Relaxed structures: amorphous Si50Sr27Al23 oxide

A learned potential made each cell by melting and quenching, and DFT then relaxed it at 0 K.

A cell of the glass, with its volume free (Al8O60Si19Sr10), relaxed in r2SCAN+rVV10:
97
Lattice="11.053 0 0 0 11.053 0 0 0 11.053" pbc="T T T"
O 4.309 3.203 0.141
O 6.679 4.238 0.059
O 10.459 7.462 0.058
Sr 9.318 1.464 0.299
Si 5.122 7.362 0.433
O 9.691 9.991 0.412
Al 4.228 1.458 0.514
O 4.604 5.801 0.479
O 2.012 10.127 0.482
O 9.12 4.156 0.682
Si 1.478 0.587 0.794
O 4.038 8.405 0.897
Sr 7.061 9.794 0.99
O 1.853 6.883 1.121
O 6.535 7.452 1.243
O 2.685 1.475 1.398
Si 7.628 4.112 1.351
Si 0.277 7.13 1.38
Al 2.4 8.63 1.486
O 5.267 0.651 1.653
O 0.222 0.509 1.811
O 7.571 2.566 1.931
O 0.514 8.612 2.108
Al 10.431 9.978 2.156
Sr 2.919 4.789 2.291
O 10.577 6.118 2.398
O 7.16 5.108 2.545
O 8.862 9.204 2.641
Al 6.572 6.743 2.801
O 0.603 3.77 3.046
Si 5.185 0.221 3.2
O 9.026 0.867 3.227
O 2.897 8.749 3.215
O 5.37 9.631 3.198
O 4.855 6.858 3.273
Si 7.754 1.899 3.443
Si 0.208 5.205 3.616
Si 4.4 8.391 3.708
O 6.557 0.865 3.784
Sr 1.224 1.675 3.948
O 7.191 7.765 4.03
O 10.872 10.296 3.966
O 3.93 0.71 4.064
O 1.568 5.972 4.075
Si 8.496 8.655 4.111
O 7.989 3.023 4.504
O 3.645 3.522 4.489
Si 9.594 0.046 4.57
O 9.657 7.679 4.726
Sr 1.106 8.273 4.796
Sr 6.077 4.438 4.86
O 10.303 5.244 4.98
O 8.5 9.972 5.113
Al 4.045 1.993 5.279
O 4.415 8.429 5.329
O 10.049 1.016 5.7
Si 9.299 6.372 5.686
O 7.863 5.741 5.81
O 5.591 2.225 5.991
O 0.773 2.957 6.072
Sr 2.324 4.834 6.217
O 2.852 1.46 6.432
Sr 9.393 3.279 6.464
O 4.806 6.024 6.57
O 2.421 7.271 6.609
Si 3.995 7.47 6.57
Si 1.5 1.999 7.166
O 9.782 6.881 7.155
O 7.922 1.577 7.34
Si 6.523 2.33 7.311
O 6.773 3.964 7.384
O 0.737 0.74 7.806
Al 6.024 5.493 7.784
Sr 9.489 10.877 7.784
O 4.48 8.305 7.891
O 6.897 7.151 8.089
O 1.846 3.08 8.385
O 5.651 1.709 8.535
Al 8.717 6.976 8.543
O 6.277 10.025 8.537
Si 5.921 8.439 8.621
Sr 2.261 10.301 8.994
O 5.074 5.012 9.155
O 0.097 9.434 9.278
Si 5.973 0.394 9.425
O 9.02 5.527 9.441
O 8.756 8.488 9.436
O 9.966 2.984 9.452
Al 0.752 2.956 9.721
O 5.697 8.034 10.134
O 4.521 0.299 10.214
Si 9.862 4.454 10.272
Si 10.09 8.867 10.319
O 7.267 0.51 10.375
O 0.933 1.394 10.537
O 0.422 4.516 10.558
Si 5.139 4.483 10.654

A cell of the glass, with its volume free (Al10O63Si19Sr10), relaxed in r2SCAN+rVV10:
102
Lattice="11.2742 0 0 0 11.2742 0 0 0 11.2742" pbc="T T T"
Sr 8.643 3.146 0.117
O 5.622 2.565 0.179
O 0.263 3.613 0.35
O 0.766 6.37 0.298
Si 3.188 10.565 0.262
O 9.007 0.79 0.484
O 7.717 9.557 0.5
Si 7.664 11.214 0.543
O 4.143 0.527 0.644
O 7.144 5.039 0.647
O 4.51 5.754 0.729
Sr 11.264 0.384 1.16
Si 4.629 1.907 1.316
O 8.757 7.37 1.263
O 3.388 2.965 1.433
O 2.078 10.095 1.359
Al 0.528 5.065 1.456
Si 5.921 5.732 1.46
O 6.377 7.342 1.658
Si 7.494 8.608 1.836
O 6.944 0.424 1.906
Sr 4.18 8.319 2.245
O 1.612 4.464 2.627
O 10.491 5.713 2.575
O 6.36 9.491 2.69
O 5.139 1.601 2.794
Si 2.462 3.109 2.807
O 8.809 3.553 2.778
Al 9.591 7.308 2.877
O 1.538 1.797 3.012
O 5.953 5.161 2.995
O 8.71 8.885 2.978
Si 5.828 11.09 3.034
O 4.313 10.575 3.264
O 10.649 11.173 3.528
Si 9.455 4.787 3.56
O 8.457 6.153 3.838
Sr 2.091 10.675 3.781
Sr 6.697 2.848 3.986
O 2.513 8.208 3.968
O 3.44 3.334 4.124
Al 9.593 9.941 4.072
O 10.698 8.34 4.189
Al 6.691 6.074 4.299
O 6.575 0.318 4.482
Sr 11.05 2.105 4.746
O 5.925 7.519 4.795
O 10.112 4.349 4.932
O 3.151 5.77 4.989
Si 2.748 7.303 5.243
Si 2.971 4.203 5.43
O 8.556 10.178 5.449
O 6.488 4.974 5.619
Si 0.136 8.332 5.667
Si 7.088 10.748 5.792
O 1.527 3.761 5.938
O 0.799 9.82 5.949
O 1.247 7.186 5.991
Si 5.442 8.163 6.19
O 5.907 9.713 6.203
O 3.809 7.994 6.295
O 6.337 2.736 6.615
O 4.102 4.052 6.622
O 10.202 7.961 6.652
Si 5.698 4.228 6.81
O 11.16 0.841 6.946
Sr 11.128 5.113 6.917
O 7.164 0.407 7.127
O 8.942 2.37 7.14
Si 0.837 10.84 7.275
Si 7.425 1.955 7.54
O 2.282 0.16 7.609
O 6.06 7.576 7.57
O 8.661 6.349 7.854
Si 9.651 7.591 8.132
Al 10.048 1.476 8.161
O 5.99 4.882 8.265
Al 6.982 6.342 8.409
O 0.197 9.916 8.461
O 9.028 8.886 8.881
O 9.375 0.148 9.008
O 10.979 7.13 8.971
Al 2.792 1.007 9.089
O 4.429 1.548 9.109
O 7.187 2.314 9.097
O 0.755 4.711 9.286
O 10.636 2.489 9.441
Si 10.082 10.065 9.42
Sr 6.147 9.164 9.707
O 2.014 2.48 9.773
Al 5.886 1.549 9.993
Si 0.633 3.265 10.046
O 7.115 6.981 10.018
Al 11.063 5.883 10.2
Sr 4.032 4.186 10.273
O 2.295 11.057 10.261
O 6.655 0.106 10.537
Sr 1.383 8.591 10.505
O 9.486 5.372 10.631
O 10.657 9.805 10.878
O 4.034 9.248 11.102
Al 8.165 6.315 11.239

A cell of the glass, with its volume free (Al8O61Si19Sr11), relaxed in r2SCAN+rVV10:
99
Lattice="11.2123 0 0 0 11.2123 0 0 0 11.2123" pbc="T T T"
Si 2.06 10.307 0.06
Si 4.527 2.863 0.269
Sr 8.406 10.09 0.274
O 5.788 10.411 0.272
Si 1.605 3.428 0.721
Sr 1.999 6.983 0.798
O 9.686 7.618 1.106
O 0.889 2.061 1.195
O 8.087 1.567 1.335
O 10.152 0.174 1.526
Sr 7.291 3.802 1.45
O 1.654 10.327 1.643
O 1.802 4.644 1.693
O 4.928 2.551 1.799
O 4.459 8.543 1.794
Si 5.495 9.8 1.792
Al 0.624 0.498 1.971
O 6.958 9.258 2.206
O 7.87 6.241 2.418
Si 9.044 0.973 2.488
Si 9.332 7.049 2.621
O 4.934 10.993 2.688
O 5.274 6.241 2.911
O 2.707 7.125 3.069
Si 4.239 7.519 3.111
Al 4.962 1.436 3.225
O 9.811 2.134 3.326
O 10.386 6.093 3.282
O 8.43 11.118 3.516
Si 6.73 6.071 3.607
O 9.127 8.349 3.554
O 0.734 0.627 3.682
Al 7.816 9.49 3.736
O 6.914 4.49 3.982
Sr 1.307 5.285 3.988
O 6.382 2.016 4.098
Sr 2.62 10.168 4.157
Si 11.072 1.807 4.42
O 4.64 8.335 4.426
O 3.737 1.321 4.469
O 0.721 3.123 4.658
O 7.022 7.008 4.837
Si 6.589 3.301 5.075
O 7.103 9.524 5.298
O 1.003 9.137 5.525
Sr 9.379 7.042 5.742
Al 5.867 8.227 5.747
O 10.454 1.292 5.808
O 5.115 3.602 5.827
Sr 8.196 0.586 5.909
Al 4.176 1.91 6.026
O 7.644 3.007 6.222
O 0.168 5.762 6.253
O 2.82 5.715 6.52
O 5.408 0.972 6.888
O 5.585 6.678 6.926
O 4.967 9.23 6.915
O 3.035 2.847 6.965
Al 3.891 4.401 6.966
Si 0.526 9.041 7.015
Sr 0.544 2.987 7.054
Si 1.398 6.161 7.168
O 10.122 8.84 7.227
Al 5.745 10.59 7.608
O 1.358 7.711 7.696
O 7.785 7.752 7.789
O 0.969 10.266 8.014
Si 6.691 6.612 8.083
O 7.46 10.484 8.055
O 7.569 5.176 8.244
Sr 6.395 2.7 8.349
Al 8.762 9.248 8.364
O 4.668 4.477 8.545
O 1.339 5.213 8.545
Sr 3.669 8.249 8.701
O 0.005 1.498 8.799
O 10.067 4.587 8.875
O 4.798 10.642 9.113
Si 0.068 11.137 9.057
O 9.756 10.605 9.294
Si 8.534 4.694 9.458
O 5.89 6.578 9.553
Si 0.201 5.092 9.657
Si 4.748 5.4 9.892
O 8.998 8.298 9.955
O 8.086 3.298 10.083
O 3.44 6.17 10.3
O 11.076 6.525 10.38
Si 4.773 0.097 10.542
O 5.225 1.697 10.514
O 0.776 11.008 10.549
O 2.417 8.907 10.645
O 0.53 3.943 10.733
O 8.617 5.755 10.712
Sr 10.084 1.978 10.813
Si 9.57 7.089 10.794
O 5.308 4.276 11.036
O 2.978 3.024 11.134
O 3.322 0.139 11.211

A cell of the glass, with its volume free (Al8O60Si19Sr10), relaxed in r2SCAN+rVV10:
97
Lattice="11.073 0 0 0 11.073 0 0 0 11.073" pbc="T T T"
O 3.15 8.271 0.047
O 5.489 9.547 0.115
O 9.196 4.065 0.217
O 2.177 10.786 0.223
O 6.683 4.768 0.311
O 5.457 6.96 0.303
Si 1.837 9.166 0.346
O 8.147 9.178 0.535
Si 9.883 2.6 0.592
Si 5.159 5.355 0.671
Si 4.621 8.261 0.685
Sr 4.627 0.846 1.011
Sr 2.097 4.143 0.969
Si 8.085 4.862 1.1
O 8.59 6.378 1.294
O 8.641 1.877 1.416
O 0.044 2.71 1.624
Al 8.276 8.019 1.801
O 1.217 8.956 1.792
O 3.201 2.349 2.235
O 4.731 5.154 2.188
O 4.416 8.517 2.277
O 7.956 4.155 2.592
O 6.89 7.849 2.844
Si 8.314 2.553 2.867
O 6.017 10.424 2.909
O 9.413 8.472 3.038
O 0.694 4.729 3.071
O 2.701 10.989 3.244
Si 5.66 8.797 3.308
Al 1.376 9.826 3.312
O 6.983 1.762 3.389
Al 0.101 3.036 3.449
Si 2.72 1.508 3.512
O 10.878 10.622 3.685
O 9.54 2.509 3.865
Si 6.858 0.248 3.966
Si 9.622 9.694 4.066
O 1.327 1.976 4.175
O 8.256 10.593 4.291
Sr 4.423 4.451 4.387
Sr 8.489 6.211 4.369
O 3.944 1.876 4.622
Si 0.896 5.34 4.583
O 5.393 8.655 4.845
O 1.517 8.943 4.829
O 2.402 5.699 4.901
O 10.936 6.557 5.006
O 0.119 4.039 5.289
O 6.064 0.377 5.375
O 6.864 4.601 5.5
O 9.877 9.048 5.556
Al 0.283 8.087 5.735
Si 4.809 1.314 5.867
Sr 3.455 7.741 5.987
Sr 0.484 0.145 6.35
O 4.797 5.852 6.525
O 5.453 2.579 6.639
O 8.778 3.031 6.578
O 7.452 6.908 6.622
Si 6.371 5.71 6.655
O 3.772 0.422 6.761
Al 10.396 3.789 6.785
Sr 7.253 9.338 6.835
Al 7.066 3.347 6.929
O 1.01 8.27 7.36
O 9.296 0.029 7.551
O 4.661 9.025 7.556
Al 9.115 1.701 7.755
O 10.825 2.346 7.754
O 1.897 4.33 7.802
O 10.398 5.117 7.925
Si 4.45 10.514 7.935
O 6.69 4.749 7.991
O 5.919 0.146 8.146
O 7.541 2.128 8.478
Sr 4.132 3.851 8.613
Si 0.786 4.982 8.733
O 0.952 0.357 8.877
Si 0.471 7.872 8.865
O 9.963 8.013 8.879
Sr 8.275 6.405 9.117
O 7.237 8.705 9.214
Si 6.497 1.166 9.302
O 1.12 6.463 9.332
O 3.582 10.804 9.257
Al 0.596 2.274 9.364
Si 2.261 0.435 9.82
Sr 9.825 10.304 9.814
O 2.314 2.04 10.034
O 0.569 3.968 9.992
O 5.37 1.955 10.067
O 0.897 8.904 10.11
O 7.318 0.109 10.276
O 10.232 1.73 10.343
Si 6.998 9.56 10.518
O 4.056 4.803 10.73

A cell of the glass, with its volume free (Al10O63Si19Sr10), relaxed in r2SCAN+rVV10:
102
Lattice="11.1359 0 0 0 11.1359 0 0 0 11.1359" pbc="T T T"
Al 3.467 1.087 0.053
O 7.59 5.732 0.201
O 1.047 9.618 0.444
Si 8.934 1.027 0.588
O 2.941 2.74 0.626
O 7.181 8.581 0.831
O 7.52 1.832 0.947
Sr 1.165 6.835 0.952
O 8.757 10.66 1.221
O 3.225 10.911 1.221
Al 7.233 6.914 1.43
O 10.007 1.824 1.474
Sr 9.001 4.137 1.616
O 6.144 10.861 1.603
O 5.55 6.812 1.74
Si 1.753 10.321 1.714
Si 7.45 9.856 1.769
O 4.059 4.665 1.911
Si 6.388 1.318 1.964
O 4.915 2.024 2.03
Si 3.703 3.13 2.013
O 10.519 5.972 2.204
O 0.979 0.368 2.433
O 3.178 7.005 2.502
Si 4.517 6.022 2.676
O 8.143 6.787 2.898
O 2.067 9.222 2.877
Al 10.775 1.319 2.957
O 7.126 3.955 3.113
O 2.846 2.81 3.34
Si 9.737 6.807 3.337
O 7.713 9.528 3.325
O 10.276 8.391 3.373
O 6.933 1.342 3.479
O 0.121 2.878 3.633
Si 3.165 8.238 3.632
Sr 3.796 0.305 3.842
O 4.529 9.063 3.812
Al 9.335 9.739 3.981
O 9.728 0.342 4.055
Si 7.149 2.845 4.223
O 4.913 5.931 4.205
Si 1.56 2.924 4.392
O 9.904 6.231 4.84
Sr 6.477 7.759 4.752
O 1.649 1.396 5.005
O 8.613 2.702 4.974
O 2.657 7.65 5.017
O 5.923 2.771 5.322
O 1.636 4.112 5.442
Al 8.969 1.076 5.615
Sr 0.439 7.918 5.673
O 9.259 9.432 5.689
O 4.787 0.331 5.938
O 1.288 10.136 5.907
Sr 10.249 4.201 6.061
Si 0.995 0.517 6.243
Sr 3.546 5.649 6.238
O 7.37 0.75 6.32
Si 5.865 1.458 6.35
O 10.565 1.043 6.539
O 5.186 7.493 6.925
Sr 3.528 9.509 6.942
O 7.547 8.378 7.316
Si 8.967 9.186 7.253
O 2.014 0.979 7.437
O 2.157 7.107 7.655
O 10.122 8.042 7.66
O 5.516 2.054 7.813
O 9.012 2.495 8.006
Si 6.126 8.066 8.092
O 8.904 10.546 8.07
O 10.768 5.413 8.353
Al 9.996 0.921 8.548
O 7.872 4.937 8.658
Si 1.756 1.739 8.827
Si 10.417 6.939 8.837
O 5.49 9.369 8.804
O 0.273 2.427 8.928
O 0.14 10.907 8.868
O 2.781 2.958 8.958
Sr 6.866 0.281 9.078
Si 8.357 3.422 9.171
Si 2.136 7.574 9.175
O 2.479 9.198 9.235
Al 5.317 2.792 9.436
O 6.45 7.052 9.351
Al 11.128 4.09 9.586
O 0.53 7.507 9.719
O 7.043 2.786 9.782
Si 7.717 6.116 9.771
O 9.095 7 9.752
Al 1.254 10.252 9.934
O 4.632 4.274 10.042
O 2.133 0.714 10.092
O 9.136 0.951 10.165
O 9.528 3.822 10.281
Al 2.944 4.071 10.326
O 3.02 6.917 10.345
O 4.93 1.283 10.352
O 1.298 4.661 10.593
Sr 4.699 8.515 11.056

A cell of the glass, with its volume free (Al8O61Si19Sr11), relaxed in r2SCAN+rVV10:
99
Lattice="11.2217 0 0 0 11.2217 0 0 0 11.2217" pbc="T T T"
Si 7.43 9.171 0.023
O 1.873 4.673 0.246
O 0.967 9.322 0.602
O 10.71 0.451 0.667
Si 1.756 3.114 0.681
O 5.948 9.316 0.697
O 10.253 7.358 0.804
Si 0.643 7.762 0.753
Si 9.733 5.78 1.017
O 8.144 5.56 1.067
O 8.518 9.433 1.21
O 0.354 2.863 1.471
O 2.99 2.692 1.596
O 3.677 8.685 1.698
Si 11.038 1.355 1.947
O 5.709 6.881 1.878
Si 5.222 8.423 1.894
O 1.256 7.206 2.144
O 6.439 3.354 2.186
Al 7.247 6.25 2.418
O 10.334 5.466 2.5
Sr 7.547 1.237 2.565
Si 8.965 8.907 2.686
O 1.127 0.806 2.791
O 9.82 1.609 2.943
Al 2.63 1.754 3.024
O 8.252 7.521 3.098
O 10.508 8.732 3.102
Sr 2.052 9.704 3.143
Al 11.067 6.962 3.169
O 5.746 9.021 3.338
O 3.756 0.511 3.378
Si 6.364 3.842 3.72
O 8.252 10.065 3.655
O 6.97 5.354 3.889
O 4.794 3.932 4.189
O 2.391 2.867 4.394
Sr 10.995 3.584 4.371
Si 6.764 9.758 4.351
O 7.23 2.789 4.616
O 6.267 0.035 4.659
O 11.045 6.385 4.817
Sr 3.735 6.521 4.767
Al 4.545 0.388 4.896
O 1.787 8.074 4.877
Si 3.728 3.27 5.282
O 7.05 8.828 5.623
O 3.897 10.156 5.616
Sr 8.585 6.762 5.71
Sr 9.96 10.841 5.744
Si 0.54 7.593 5.77
O 4.393 1.876 5.86
O 9.744 2.092 5.918
Al 8.188 2.849 6.116
O 10.523 8.533 6.106
O 3.477 4.508 6.262
O 0.311 4.226 6.631
O 8.188 4.54 6.623
O 4.126 7.69 6.794
Si 4.061 9.276 6.964
O 0.68 0.013 7.072
O 1.155 6.752 7.075
Al 6.949 9.094 7.357
O 7.489 2.016 7.532
Si 0.252 5.486 7.582
O 5.421 9.858 7.744
O 8.34 10.108 7.696
Sr 0.073 2.279 7.949
O 10.002 5.999 8.002
O 7.135 7.489 7.963
O 2.873 9.773 8.004
Sr 5.394 1.175 8.228
Si 1.811 11.023 8.158
O 2.601 1.288 8.251
Al 8.685 4.871 8.274
Sr 3.555 5.629 8.338
O 9.284 3.369 8.946
Si 8.224 2.145 9.01
O 1.059 4.977 8.976
O 9.277 0.867 9.114
Si 8.854 10.512 9.179
O 7.419 5.345 9.383
Si 6.748 6.829 9.412
O 4.044 3.203 9.452
Si 3.136 1.892 9.742
O 1.33 10.81 9.685
O 5.195 6.677 9.769
O 10.043 9.701 9.847
O 7.068 2.166 10.096
O 7.522 10.361 10.148
O 4.01 0.678 10.327
O 1.724 2.276 10.499
Si 0.804 5.415 10.513
O 7.549 7.741 10.541
O 1.209 6.993 10.639
Sr 3.504 9.591 10.602
Al 0.059 10.457 10.805
O 10.517 5.056 10.996
Sr 5.93 4.034 11.082
